Relaxed structures from a DFT study of an N vacancy near the interface of Si3N4 on the polar faces of GaN

They can include metastable forms and reference structures, such as a clean host or a free molecule. Learned potentials proposed many of the starting structures, and made any amorphous part.

A periodic cell (Ga75H21N145Si50, charge -2, net moment 1 μB), relaxed in r2SCAN:
291
Lattice="11.4786 0 0 -0.4415 11.4701 0 -0.2932 -0.2245 23.9293" pbc="T T T"
H 7.191 10.339 0.026
N 10.18 1.225 0.451
N 0.005 6.614 0.547
N 9.165 4.399 0.662
N 1.692 0.428 0.844
N 6.989 1.97 0.791
N 6.134 5 0.758
N 3.046 5.774 0.845
N 2.163 8.854 0.819
N 10.539 9.632 0.773
N 4.326 11.089 0.825
N 3.818 2.718 0.877
N 0.742 3.554 0.859
N 8.296 7.361 0.917
N 5.256 8.081 0.875
N 7.416 10.411 1.009
Ga 8.74 2.494 1.246
Ga 1.767 7.025 1.346
Ga 10.124 7.841 1.346
Ga 9.234 10.974 1.31
Ga 0.402 1.665 1.378
Ga 5.689 3.181 1.397
Ga 10.925 4.868 1.42
Ga 4.741 6.263 1.403
Ga 0.836 10.18 1.38
Ga 6.544 0.288 1.476
Ga 3.372 0.899 1.471
Ga 2.562 4.092 1.472
Ga 7.846 5.566 1.452
Ga 6.992 8.621 1.544
Ga 3.91 9.332 1.492
N 0.35 1.744 3.343
N 8.787 2.514 3.263
N 10.951 4.836 3.336
N 1.68 7.095 3.331
N 10.095 7.855 3.302
N 9.213 10.945 3.287
N 6.531 0.211 3.413
N 3.467 0.955 3.412
N 5.648 3.271 3.357
N 2.556 4.013 3.407
N 7.868 5.558 3.369
N 4.804 6.323 3.369
N 6.991 8.621 3.447
N 3.901 9.368 3.406
N 0.806 10.128 3.351
Ga 1.673 0.455 3.987
Ga 10.078 1.245 3.985
Ga 7.008 2.013 3.964
Ga 3.895 2.748 4.018
Ga 0.789 3.518 3.996
Ga 9.198 4.274 3.983
Ga 6.096 5.038 4.009
Ga 3.012 5.817 3.973
Ga -0.065 6.607 4.002
Ga 8.341 7.343 4.005
Ga 5.222 8.088 4.046
Ga 2.11 8.865 4.008
Ga 10.519 9.654 3.966
Ga 7.454 10.434 4
Ga 4.34 11.164 4.049
N 10.078 1.239 5.945
N 6.999 2.005 5.929
N 0.798 3.528 5.945
N 9.204 4.288 5.932
N 6.108 5.045 5.949
N 3.011 5.817 5.931
N -0.079 6.594 5.945
N 8.331 7.353 5.942
N 10.513 9.661 5.921
N 7.445 10.428 5.947
N 1.677 0.475 5.95
N 3.895 2.764 5.963
N 5.221 8.106 5.977
N 2.12 8.886 5.952
N 4.338 11.176 5.985
Ga 6.555 0.225 6.589
Ga 3.44 0.986 6.599
Ga 0.362 1.752 6.608
Ga 8.753 2.508 6.587
Ga 5.664 3.259 6.589
Ga 2.565 4.037 6.591
Ga 10.967 4.803 6.587
Ga 7.874 5.566 6.561
Ga 4.773 6.308 6.58
Ga 1.698 7.095 6.571
Ga 10.089 7.889 6.583
Ga 7.001 8.64 6.56
Ga 3.887 9.388 6.586
Ga 0.793 10.166 6.595
Ga 9.203 10.929 6.601
N 6.544 0.221 8.547
N 3.441 1.001 8.544
N 8.748 2.519 8.54
N 5.657 3.255 8.538
N 2.564 4.036 8.546
N 10.978 4.812 8.538
N 7.869 5.583 8.498
N 4.773 6.297 8.52
N 1.697 7.1 8.507
N 10.089 7.921 8.528
N 6.998 8.65 8.498
N 3.888 9.385 8.519
N 0.364 1.765 8.571
N 0.794 10.175 8.554
N 9.195 10.936 8.559
Ga 9.195 4.32 9.133
Ga 6.118 5.034 9.149
Ga -0.076 6.625 9.123
Ga 8.322 7.372 9.119
Ga 5.235 8.094 9.083
Ga 4.312 11.179 9.143
Ga 1.692 0.484 9.219
Ga 10.076 1.249 9.196
Ga 6.985 2.002 9.19
Ga 3.886 2.776 9.216
Ga 0.822 3.541 9.241
Ga 2.997 5.818 9.179
Ga 2.118 8.88 9.153
Ga 7.429 10.419 9.186
Ga 10.522 9.696 9.251
N -0.094 6.666 11.04
N 8.328 7.392 11.034
N 5.252 8.053 10.996
N 10.059 1.262 11.141
N 9.192 4.358 11.059
N 6.132 5.002 11.098
N 2.98 5.83 11.122
N 2.129 8.867 11.087
N 4.275 11.147 11.074
N 1.697 0.496 11.16
N 6.991 1.992 11.16
N 3.888 2.792 11.171
N 0.824 3.566 11.239
N 7.407 10.417 11.159
N 10.518 9.758 11.266
Ga 3.937 9.317 11.596
Ga 6.462 0.192 11.721
Ga 8.774 2.583 11.714
Ga 10.955 4.899 11.656
Ga 7.858 5.636 11.72
Ga 4.779 6.281 11.661
Ga 1.646 7.096 11.75
Ga 10.063 7.928 11.743
Ga 6.973 8.599 11.696
Ga 3.453 0.987 11.848
Ga 0.355 1.745 11.84
Ga 5.658 3.24 11.775
Ga 0.889 10.184 11.847
Ga 2.602 4.087 11.947
Ga 9.113 11.014 11.862
H 3.609 1.121 13.409
H 0.291 1.555 13.386
N 4.984 6.133 13.539
N 4.089 8.779 13.515
N 6.125 0.091 13.563
N 8.989 2.945 13.57
N 10.811 5.248 13.588
N 8.072 5.755 13.637
N 9.935 7.847 13.649
N 6.938 8.281 13.58
N 1.365 7.287 13.67
N 1.519 10.041 13.676
N 2.979 4.308 13.818
N 5.605 3.162 13.916
H 4.343 9.698 13.915
N 9.036 -0.02 13.963
H 0.016 4.596 14.012
H 6.58 3.436 14.101
Si 9.175 4.579 14.092
Si 8.333 7.413 14.167
Si 5.423 7.638 14.18
Si 2.382 8.61 14.16
Si -0.232 6.909 14.268
Si 4.583 4.696 14.353
H 0.626 2.738 14.509
H 9.343 10.94 14.491
Si 5.697 1.395 14.648
Si 6.96 11.163 14.644
Si 8.906 1.702 14.741
Si 0.916 10.62 15.118
N 0.637 3.506 15.184
N 7.331 1.369 15.342
Si 2.238 4.101 15.351
N 1.606 0.788 15.577
N 10.716 10.665 15.628
N 9.249 4.317 15.757
N 4.676 0.541 15.911
N 10.205 1.845 15.913
N 5.406 7.587 15.877
N 8.313 7.798 15.881
N 6.461 10.114 15.88
N 3.335 2.886 15.984
N -0.42 6.815 16.016
N 4.701 5.016 16.077
Si 10.695 3.487 16.169
Si -0.024 0.771 16.311
Si 3.079 1.273 16.322
H 9.085 5.101 16.375
N 2.1 5.525 16.37
Si 6.777 8.479 16.432
Si 2.826 8.774 16.407
Si 3.766 6.49 16.639
N 1.329 9.652 16.563
Si 9.71 7.56 16.876
Si 5.191 10.831 16.896
H 6.324 2.246 17.066
Si 4.426 3.615 17.084
Si 0.597 5.848 17.151
Si -0.222 10.054 17.184
N 4.058 9.581 17.479
N -0.339 4.252 17.604
N 5.62 2.522 17.756
H 6.74 6.045 17.847
N 10.303 8.883 17.874
N 0.02 0.205 17.985
N 2.691 1.322 17.987
N 6.808 0.125 18.121
N 9.332 6.413 18.089
N 7.048 8.818 18.125
H 2.181 0.534 18.358
N 3.405 4.033 18.392
N 4.038 6.69 18.357
H 8.816 2.047 18.576
N 0.576 6.765 18.643
Si 7.854 5.983 18.805
Si 3.8 8.377 18.78
Si 7.418 10.413 18.818
N 9.722 2.168 19.024
Si 2.651 2.662 19.033
Si 10.049 3.874 18.985
Si 5.917 1.311 19.091
N 8.298 4.39 19.299
Si 10.47 0.649 19.364
Si 3.888 5.326 19.407
Si 10.525 6.484 19.352
N 9.049 10.682 19.408
N 2.273 8.635 19.617
Si 10.141 9.267 19.57
Si 6.523 8.252 19.689
N 4.998 0.022 19.951
N 1.198 2.905 19.975
N 10.84 4.938 20.074
Si 1.575 7.109 20.062
N 4.879 8.443 20.073
N 5.377 4.687 20.163
N 3.715 2.272 20.298
N 2.387 5.592 20.315
N 7.399 6.902 20.252
N 9.857 7.758 20.288
N 6.803 9.879 20.335
N 6.443 2.348 20.409
Si 7.071 3.964 20.397
N 0.026 9.8 20.545
N 2.143 0.237 20.559
Si 0.984 4.52 20.628
Si 1.785 9.973 20.658
Si 4.954 10.005 20.827
Si 3.756 0.673 20.888
Si 4.942 3.179 20.889
H -0.339 10.621 21.048
N 11.002 0.867 21.14
Si 1.13 1.52 21.093
Si 8.665 7.375 21.458
H 0.154 8.176 21.537
N 0.658 7.291 21.619
N 3.241 9.993 21.732
Si 7.37 10.137 21.941
N 7.337 4.272 22.138
N 8.42 0.306 22.166
N 0.677 4.771 22.337
N 8.239 8.745 22.348
N 9.492 6.01 22.355
N 5.639 10.268 22.439
H 7.609 0.834 22.506
N 4.105 0.957 22.546
Si 9.843 1.237 22.502
N 10.1 2.997 22.517
N 4.551 3.594 22.499
H 5.48 6.109 22.516
N 1.659 2.27 22.568
Si -0.226 6.19 22.673
Si 8.939 4.368 22.813
Si 5.787 4.728 22.939
Si 4.116 10.861 23.022
Si 3.407 2.403 23.09
Si 0.347 3.305 23.073
H 1.93 8.633 23.727
H 10.169 9.388 23.681
H 7.96 7.291 23.836
H 4.992 7.903 23.784

A periodic cell (Ga75H21N145Si50, charge +1), relaxed in r2SCAN:
291
Lattice="11.4786 0 0 -0.4415 11.4701 0 -0.2932 -0.2245 23.9293" pbc="T T T"
H 7.191 10.344 0.036
N 10.18 1.232 0.461
N 0.011 6.617 0.559
N 9.171 4.402 0.669
N 1.696 0.434 0.845
N 6.995 1.973 0.797
N 6.137 5.003 0.758
N 2.167 8.859 0.831
N 10.543 9.636 0.784
N 4.329 11.099 0.833
N 3.832 2.726 0.875
N 0.752 3.558 0.862
N 3.049 5.779 0.851
N 8.302 7.362 0.925
N 5.261 8.086 0.885
N 7.421 10.414 1.018
Ga 8.741 2.501 1.252
Ga 9.238 10.974 1.319
Ga 0.409 1.671 1.384
Ga 5.697 3.186 1.405
Ga 10.933 4.868 1.426
Ga 4.743 6.269 1.408
Ga 1.775 7.031 1.36
Ga 10.127 7.848 1.355
Ga 0.842 10.186 1.387
Ga 6.55 0.291 1.486
Ga 3.374 0.908 1.476
Ga 2.572 4.098 1.478
Ga 7.848 5.569 1.457
Ga 3.914 9.338 1.5
Ga 6.997 8.623 1.551
N 0.35 1.746 3.347
N 8.791 2.514 3.267
N 10.953 4.838 3.34
N 1.681 7.096 3.342
N 10.096 7.856 3.31
N 9.215 10.945 3.294
N 6.533 0.211 3.421
N 3.467 0.957 3.416
N 5.651 3.272 3.364
N 2.558 4.014 3.412
N 7.869 5.557 3.374
N 4.805 6.325 3.375
N 3.902 9.37 3.414
N 0.807 10.131 3.359
N 6.994 8.621 3.455
Ga 1.674 0.457 3.989
Ga 10.081 1.244 3.988
Ga 7.009 2.013 3.964
Ga 3.896 2.749 4.02
Ga 0.791 3.519 3.996
Ga 9.2 4.275 3.983
Ga 6.096 5.04 4.012
Ga 3.014 5.818 3.976
Ga -0.064 6.609 4.008
Ga 8.341 7.342 4.008
Ga 5.223 8.089 4.049
Ga 2.111 8.868 4.013
Ga 10.521 9.655 3.97
Ga 7.453 10.433 4.003
Ga 4.339 11.165 4.052
N 10.075 1.236 5.949
N 6.997 2.002 5.93
N 0.792 3.527 5.948
N 9.2 4.286 5.933
N 3.006 5.817 5.936
N 8.328 7.352 5.946
N 10.509 9.659 5.928
N 1.671 0.474 5.955
N 3.891 2.761 5.967
N 6.104 5.043 5.953
N -0.085 6.593 5.952
N 5.216 8.104 5.982
N 2.114 8.886 5.96
N 7.443 10.423 5.951
N 4.333 11.172 5.991
Ga 6.551 0.22 6.582
Ga 3.435 0.983 6.594
Ga 0.359 1.751 6.607
Ga 8.751 2.506 6.583
Ga 5.661 3.255 6.581
Ga 2.561 4.035 6.583
Ga 10.963 4.802 6.586
Ga 7.871 5.565 6.557
Ga 4.769 6.306 6.578
Ga 1.692 7.093 6.571
Ga 10.083 7.888 6.584
Ga 6.996 8.635 6.56
Ga 3.883 9.383 6.586
Ga 0.788 10.166 6.595
Ga 9.199 10.927 6.6
N 6.536 0.208 8.544
N 3.43 0.99 8.543
N 8.744 2.512 8.537
N 5.652 3.245 8.534
N 2.557 4.032 8.543
N 10.969 4.809 8.541
N 7.864 5.579 8.498
N 4.767 6.292 8.524
N 1.687 7.095 8.512
N 10.078 7.916 8.534
N 6.987 8.64 8.502
N 3.879 9.374 8.527
N 0.358 1.76 8.576
N 0.785 10.173 8.563
N 9.187 10.933 8.562
Ga 9.186 4.312 9.127
Ga 6.112 5.026 9.133
Ga -0.087 6.62 9.121
Ga 8.31 7.367 9.12
Ga 5.226 8.086 9.086
Ga 2.106 8.875 9.147
Ga 4.303 11.171 9.13
Ga 1.684 0.482 9.219
Ga 10.069 1.246 9.192
Ga 6.982 1.988 9.172
Ga 3.878 2.768 9.193
Ga 0.815 3.538 9.231
Ga 2.989 5.812 9.168
Ga 10.51 9.691 9.242
Ga 7.421 10.407 9.176
N -0.111 6.667 11.047
N 8.306 7.387 11.045
N 5.232 8.042 11.016
N 10.048 1.262 11.144
N 6.985 1.963 11.146
N 9.178 4.348 11.057
N 6.12 4.986 11.086
N 2.969 5.823 11.12
N 2.107 8.861 11.097
N 4.26 11.13 11.069
N 1.689 0.493 11.18
N 3.876 2.776 11.153
N 0.815 3.566 11.236
N 7.398 10.397 11.156
N 10.502 9.753 11.269
Ga 10.937 4.893 11.644
Ga 4.77 6.255 11.649
Ga 3.913 9.306 11.581
Ga 6.452 0.167 11.702
Ga 8.755 2.576 11.711
Ga 5.654 3.213 11.722
Ga 7.844 5.623 11.708
Ga 1.634 7.082 11.734
Ga 10.04 7.923 11.743
Ga 6.953 8.591 11.703
Ga 3.454 0.982 11.832
Ga 0.34 1.752 11.841
Ga 0.866 10.178 11.823
Ga 9.097 11.013 11.843
Ga 2.599 4.074 11.919
H 3.698 1.122 13.412
H 0.263 1.592 13.392
N 6.091 -0.005 13.545
N 4.989 6.083 13.544
N 8.911 2.95 13.578
N 10.774 5.251 13.575
N 8.036 5.756 13.63
N 6.885 8.275 13.615
N 4.03 8.741 13.552
N 1.347 7.269 13.683
N 9.901 7.855 13.661
N 1.476 10.025 13.706
N 3.03 4.262 13.794
N 5.624 3.089 13.854
H 4.325 9.674 13.9
N 9.006 -0.029 13.952
H 6.61 3.321 14.038
H -0.011 4.611 13.997
Si 9.136 4.582 14.091
Si 8.299 7.398 14.167
Si 5.37 7.602 14.152
Si 2.327 8.586 14.15
Si 4.653 4.595 14.304
Si -0.268 6.903 14.258
H 0.657 2.824 14.493
H 9.318 10.941 14.478
Si 5.638 1.32 14.583
Si 6.935 11.109 14.624
Si 8.855 1.697 14.736
Si 0.816 10.688 15.077
N 0.663 3.582 15.183
N 7.271 1.308 15.323
Si 2.28 4.14 15.314
N 1.551 0.834 15.544
N 10.651 10.714 15.625
N 9.251 4.365 15.761
N 4.611 0.462 15.904
N 10.181 1.91 15.882
N 5.276 7.531 15.892
N 8.273 7.756 15.893
N 6.41 10.054 15.874
N 3.335 2.888 15.973
N -0.382 6.843 16.011
N 4.908 4.859 16.059
Si 10.703 3.548 16.157
Si -0.072 0.841 16.306
Si 3.027 1.285 16.309
N 2.269 5.656 16.303
H 9.081 5.156 16.369
Si 2.807 9.271 16.389
Si 6.749 8.44 16.458
Si 4.106 6.293 16.589
N 1.276 9.801 16.631
Si 9.715 7.559 16.872
Si 5.233 10.853 16.917
H 6.337 2.173 17.067
Si 4.464 3.522 17.091
Si 0.689 5.913 17.134
Si -0.323 10.148 17.2
N 4.037 9.591 17.533
N -0.272 4.288 17.588
N 5.617 2.424 17.75
H 6.77 6.057 17.857
N 10.29 8.905 17.861
N -0.033 0.263 17.976
N 2.645 1.337 17.966
N 6.815 0.103 18.127
N 9.355 6.421 18.086
N 7.012 8.797 18.136
N 3.416 4.039 18.35
N 4.028 6.73 18.263
H 2.162 0.547 18.371
H 8.799 2.11 18.642
N 0.61 6.809 18.629
Si 7.883 5.989 18.817
Si 3.819 8.372 18.843
Si 7.424 10.393 18.835
N 9.735 2.204 19.028
Si 2.65 2.673 19.024
Si 10.09 3.901 18.976
Si 5.919 1.291 19.121
N 8.328 4.4 19.298
Si 10.557 6.5 19.34
Si 10.449 0.679 19.391
Si 3.888 5.333 19.375
N 9.051 10.686 19.413
N 2.294 8.644 19.621
Si 10.152 9.274 19.582
Si 6.544 8.235 19.725
N 5.01 -0.002 19.959
N 1.218 2.919 19.982
N 5.384 4.704 20.107
N 10.878 4.964 20.063
Si 1.582 7.126 20.083
N 4.896 8.402 20.112
N 3.76 2.264 20.24
N 2.407 5.612 20.287
N 7.43 6.895 20.265
N 9.88 7.762 20.283
N 6.808 9.865 20.347
N 6.459 2.362 20.4
Si 7.104 3.969 20.399
N 0.044 9.816 20.53
N 2.158 0.249 20.555
Si 1.006 4.531 20.636
Si 1.8 9.989 20.672
Si 3.773 0.683 20.885
Si 4.951 3.203 20.865
Si 4.956 9.987 20.862
H -0.323 10.639 21.032
N 11.007 0.875 21.146
Si 1.139 1.527 21.101
Si 8.698 7.376 21.471
N 0.675 7.302 21.629
H 0.17 8.186 21.552
N 3.25 9.992 21.744
Si 7.385 10.14 21.956
N 7.347 4.283 22.134
N 8.426 0.314 22.165
N 0.702 4.781 22.339
N 8.266 8.752 22.345
N 9.515 6.011 22.357
H 7.614 0.836 22.513
N 4.122 0.969 22.537
Si 9.842 1.249 22.521
N 10.115 3.006 22.52
N 4.552 3.612 22.471
H 5.491 6.116 22.508
N 5.649 10.266 22.453
N 1.675 2.278 22.567
Si -0.208 6.194 22.69
Si 8.95 4.372 22.82
Si 5.793 4.736 22.942
Si 4.125 10.875 23.036
Si 3.424 2.414 23.091
Si 0.364 3.314 23.078
H 1.935 8.635 23.74
H 10.172 9.392 23.693
H 7.965 7.289 23.844
H 4.995 7.906 23.795

A periodic cell (Ga75H21N145Si50, charge +1), relaxed in r2SCAN:
291
Lattice="11.4786 0 0 -0.4415 11.4701 0 -0.2932 -0.2245 23.9293" pbc="T T T"
H 7.248 10.316 0.03
N 10.154 1.238 0.445
N 0.018 6.634 0.552
N 9.167 4.41 0.689
N 1.686 0.442 0.832
N 6.989 1.974 0.791
N 3.834 2.731 0.842
N 0.749 3.577 0.847
N 6.118 4.991 0.756
N 2.166 8.867 0.837
N 10.538 9.643 0.784
N 4.305 11.117 0.813
N 3.048 5.787 0.855
N 8.297 7.365 0.931
N 5.259 8.092 0.896
N 7.416 10.414 1.018
Ga 8.73 2.506 1.263
Ga 9.232 10.978 1.325
Ga 0.4 1.684 1.364
Ga 5.691 3.181 1.414
Ga 10.934 4.881 1.431
Ga 4.74 6.275 1.416
Ga 1.778 7.04 1.368
Ga 10.127 7.851 1.357
Ga 0.841 10.193 1.391
Ga 6.535 0.288 1.468
Ga 3.364 0.92 1.472
Ga 2.575 4.102 1.472
Ga 7.833 5.571 1.462
Ga 3.914 9.35 1.502
Ga 6.993 8.624 1.564
N 0.358 1.746 3.337
N 8.798 2.51 3.272
N 10.965 4.838 3.345
N 10.107 7.853 3.313
N 9.224 10.944 3.3
N 6.539 0.206 3.412
N 3.473 0.958 3.413
N 5.657 3.266 3.369
N 2.57 4.01 3.409
N 7.874 5.555 3.379
N 4.814 6.323 3.383
N 1.693 7.096 3.351
N 3.912 9.372 3.417
N 0.818 10.132 3.361
N 7.005 8.619 3.466
Ga 1.682 0.457 3.994
Ga 10.095 1.242 3.995
Ga 7.016 2.005 3.968
Ga 3.903 2.744 4.031
Ga 0.803 3.515 4
Ga 9.21 4.273 3.987
Ga 6.103 5.037 4.021
Ga 3.025 5.814 3.986
Ga -0.051 6.608 4.019
Ga 8.354 7.34 4.018
Ga 2.124 8.868 4.022
Ga 10.535 9.652 3.978
Ga 7.462 10.433 4.011
Ga 5.232 8.089 4.059
Ga 4.347 11.165 4.059
N 7.018 1.992 5.935
N 9.223 4.276 5.936
N 3.029 5.807 5.947
N 10.537 9.649 5.937
N 1.695 0.46 5.963
N 10.102 1.226 5.958
N 3.911 2.748 5.979
N 0.816 3.512 5.955
N 6.125 5.034 5.96
N -0.059 6.583 5.963
N 8.354 7.344 5.957
N 5.237 8.097 5.991
N 2.138 8.877 5.969
N 7.466 10.417 5.96
N 4.352 11.164 6
Ga 6.572 0.212 6.595
Ga 3.455 0.97 6.617
Ga 0.388 1.734 6.625
Ga 8.774 2.495 6.59
Ga 5.683 3.247 6.592
Ga 2.584 4.025 6.598
Ga 10.988 4.79 6.593
Ga 7.894 5.554 6.564
Ga 4.793 6.299 6.593
Ga 1.719 7.087 6.59
Ga 10.113 7.879 6.601
Ga 7.018 8.626 6.571
Ga 3.904 9.373 6.606
Ga 0.817 10.153 6.617
Ga 9.227 10.913 6.61
N 8.778 2.495 8.544
N 5.684 3.235 8.544
N 11.007 4.788 8.548
N 7.899 5.562 8.502
N 4.804 6.281 8.538
N 1.729 7.085 8.532
N 7.021 8.624 8.514
N 3.909 9.356 8.546
N 6.568 0.195 8.557
N 3.461 0.969 8.571
N 0.405 1.726 8.599
N 2.59 4.016 8.558
N 10.127 7.901 8.552
N 0.832 10.149 8.589
N 9.233 10.907 8.572
Ga 9.222 4.298 9.134
Ga -0.039 6.597 9.14
Ga 8.354 7.349 9.12
Ga 5.258 8.076 9.113
Ga 10.105 1.225 9.196
Ga 7.012 1.979 9.186
Ga 3.914 2.75 9.209
Ga 0.847 3.511 9.241
Ga 6.148 5.015 9.15
Ga 3.029 5.798 9.185
Ga 2.148 8.855 9.204
Ga 7.461 10.395 9.178
Ga 4.338 11.146 9.157
Ga 1.725 0.442 9.275
Ga 10.564 9.674 9.278
N 8.373 7.365 11.038
N 5.281 8.034 11.044
N 10.091 1.233 11.14
N 9.221 4.332 11.063
N 6.168 4.981 11.105
N 3.025 5.796 11.133
N -0.041 6.627 11.066
N 4.305 11.1 11.093
N 7.019 1.959 11.159
N 3.92 2.756 11.167
N 0.846 3.518 11.246
N 2.167 8.823 11.165
N 7.453 10.389 11.151
N 1.747 0.423 11.262
N 10.582 9.732 11.322
Ga 6.501 0.153 11.701
Ga 8.801 2.553 11.702
Ga 10.982 4.86 11.662
Ga 7.896 5.613 11.722
Ga 4.819 6.246 11.676
Ga 10.112 7.89 11.74
Ga 7.026 8.578 11.683
Ga 3.966 9.282 11.677
Ga 5.691 3.218 11.763
Ga 1.697 7.04 11.8
Ga 3.519 0.962 11.855
Ga 0.377 1.699 11.855
Ga 2.624 4.047 11.905
Ga 9.153 10.987 11.851
Ga 0.962 10.1 11.984
H 3.795 1.126 13.437
H 0.258 1.473 13.395
N 6.127 0.002 13.538
N 9.002 2.919 13.559
N 10.823 5.194 13.607
N 8.107 5.75 13.649
N 5.023 6.101 13.58
N 10.014 7.812 13.646
N 7.019 8.271 13.579
N 4.137 8.698 13.631
N 1.438 7.109 13.744
N 2.963 4.276 13.783
N 9.05 -0.042 13.945
N 5.599 3.142 13.878
H 0.014 4.522 14.008
H 4.332 9.64 14.01
N 1.675 9.781 13.975
H 6.569 3.406 14.095
Si 9.183 4.545 14.093
Si 5.525 7.612 14.143
Si 8.416 7.4 14.157
Si 4.562 4.657 14.344
Si -0.194 6.838 14.278
H 0.469 2.591 14.447
Si 2.513 8.29 14.411
H 9.336 10.901 14.466
Si 5.637 1.344 14.556
Si 6.974 11.158 14.609
Si 8.878 1.679 14.718
N 0.572 3.334 15.145
Si 2.168 3.904 15.233
N 7.289 1.357 15.28
Si 0.989 10.484 15.296
N 1.575 0.687 15.574
N 10.762 10.522 15.711
N 3.351 2.749 15.845
N 9.233 4.263 15.758
N 4.677 0.486 15.885
N 10.148 1.757 15.926
N 5.597 7.685 15.867
N 8.416 7.834 15.874
N 6.569 10.163 15.921
N -0.404 6.808 16.032
N 4.683 4.857 16.087
Si 10.651 3.399 16.18
Si -0.066 0.7 16.292
Si 3.052 1.182 16.282
N 1.911 5.293 16.332
H 9.068 5.041 16.383
Si 6.968 8.562 16.448
Si 4.115 7.953 16.643
Si 9.76 7.57 16.912
Si 5.274 10.894 16.873
Si 4.515 3.371 16.972
N 1.363 9.771 16.957
H 6.396 2.083 17.08
Si 3.381 5.403 17.164
Si 0.476 5.762 17.16
Si -0.32 10.088 17.335
N 4.14 9.575 17.401
N -0.384 4.199 17.609
N 5.653 2.375 17.72
H 6.786 6.035 17.836
N 2.594 1.323 17.938
N -0.074 0.227 18.03
N 3.809 6.823 17.984
N 10.26 8.884 17.987
Si 2.576 9.459 18.039
N 9.374 6.404 18.094
N 6.77 0.108 18.182
H 1.849 0.701 18.237
N 3.446 4.025 18.183
N 7.03 8.77 18.154
H 8.77 2.106 18.583
N 0.59 6.773 18.612
Si 7.898 5.97 18.802
Si 2.663 2.724 18.929
Si 7.321 10.358 18.887
Si 10.057 3.875 19.033
N 9.67 2.181 19.054
Si 5.819 1.286 19.157
N 8.342 4.4 19.332
Si 10.365 0.662 19.416
Si 10.541 6.505 19.379
N 8.94 10.677 19.497
N 2.078 8.912 19.56
Si 6.465 8.12 19.712
Si 10.062 9.291 19.692
Si 4.208 6.295 19.781
N 4.891 -0.13 19.945
N 1.313 3.021 19.979
Si 1.554 7.268 20.005
N 3.856 2.262 20.058
N 5.376 4.916 20.104
N 10.914 4.963 20.067
N 7.464 6.855 20.245
N 4.838 7.927 20.231
N 2.538 5.875 20.288
N 9.87 7.752 20.334
N 6.604 9.745 20.33
N 6.374 2.465 20.372
Si 7.115 4.006 20.438
N 2.104 0.32 20.575
Si 1.1 4.646 20.621
Si 4.871 3.39 20.737
N -0.11 9.893 20.721
Si 3.746 0.734 20.817
Si 1.638 10.091 20.808
Si 4.748 9.726 20.853
N 10.959 0.953 21.133
Si 1.1 1.612 21.083
H -0.49 10.731 21.185
Si 8.66 7.358 21.482
N 0.666 7.369 21.594
H 0.106 8.223 21.556
N 3.102 9.88 21.806
Si 7.242 10.095 21.926
N 8.343 0.285 22.156
N 7.339 4.298 22.167
N 0.749 4.832 22.324
N 8.182 8.743 22.319
N 4.481 3.66 22.389
N 9.52 6.018 22.369
N 5.513 10.156 22.423
H 7.548 0.813 22.54
N 4.085 0.963 22.476
Si 9.779 1.264 22.516
N 10.101 3.037 22.525
H 5.483 6.127 22.543
N 1.66 2.315 22.553
Si -0.194 6.232 22.675
Si 8.945 4.392 22.846
Si 5.764 4.732 22.941
Si 4.048 10.854 23.008
Si 3.417 2.423 23.058
Si 0.361 3.36 23.061
H 1.942 8.643 23.746
H 10.178 9.405 23.692
H 5.002 7.923 23.806
H 7.949 7.294 23.85
